Computed properties of NaInSnO4 (I-4)

This crystal was modelled from NaGaGeO4 (I-4; itself a constructed crystal) by replacing Ga by In, then replacing Ge by Sn.

How was it computed?
Structure relaxed by r2SCAN in our DFT code. Also run on that structure: the hybrid HSE06 (our DFT code). Relaxed separately: PBEsol (our DFT code) and the machine-learned potential SevenNet-l3i5+D3(BJ).

Computing times, on virtual CPUs of a shared Intel Xeon server
Method | k-points | One run
r2SCAN (our DFT code) | 7×7×7 | 1.7 min on 1 CPU
PBEsol (our DFT code) | 7×7×7 | 43 s on 1 CPU
SCAN (VASP) | 7×7×7 | not given
TASK (VASP) | 7×7×7 | not given
SCAN0 (VASP) | 4×4×4 | not given
HSE06 (our DFT code) | 4×4×4 | 94 s on 1 CPU
SevenNet-l3i5+D3(BJ) | n/a | under 1 s on 1 CPU
One run is the wall time to compute the 7-atom cell from scratch, at fixed geometry with those k-points, plus any analysis of its bands, orbitals and charges, which differs between methods.

Where are the atoms?
Tetragonal, I-4 (No. 82), with a = 5.251 Å, c = 9.188 Å
O 8g (0.314, 0.246, 0.114)
Na 2a (0, 0, 0)
In 2d (1/2, 0, 1/4)
Sn 2b (0, 0, 1/2)

Na has 4 O at 2.34 Å; In has 4 O at 2.04 Å; Sn has 4 O at 1.96 Å.

What does the calculation predict?
Band gap (eV): r2SCAN gives 2.44, HSE06 gives 3.50, PBEsol gives 1.91
Formation energy (eV/atom): r2SCAN gives −1.596, PBEsol gives −1.464, SevenNet-l3i5+D3(BJ) gives −1.494
Volume per atom (Å³): r2SCAN gives 18.09, PBEsol gives 18.13, SevenNet-l3i5+D3(BJ) gives 18.24
Mean static permittivity: r2SCAN gives 6.2, PBEsol gives 6.7
Bulk modulus (GPa): PBEsol gives 37, SevenNet-l3i5+D3(BJ) gives 40
Harmonic-mean electron mass (m_e): r2SCAN gives 0.395, PBEsol gives 0.384
Mean electronic permittivity: r2SCAN gives 3.08, PBEsol gives 3.37

In r2SCAN the valence edge is mainly O p. SCAN0 typically makes a semiconductor's gap 0.7 eV too wide. The hybrid SCAN0 in the program VASP disagrees on the band gap, giving 4.42 eV.

What is known of its stability?
At 0 K, r2SCAN finds no imaginary vibration at the zone centre.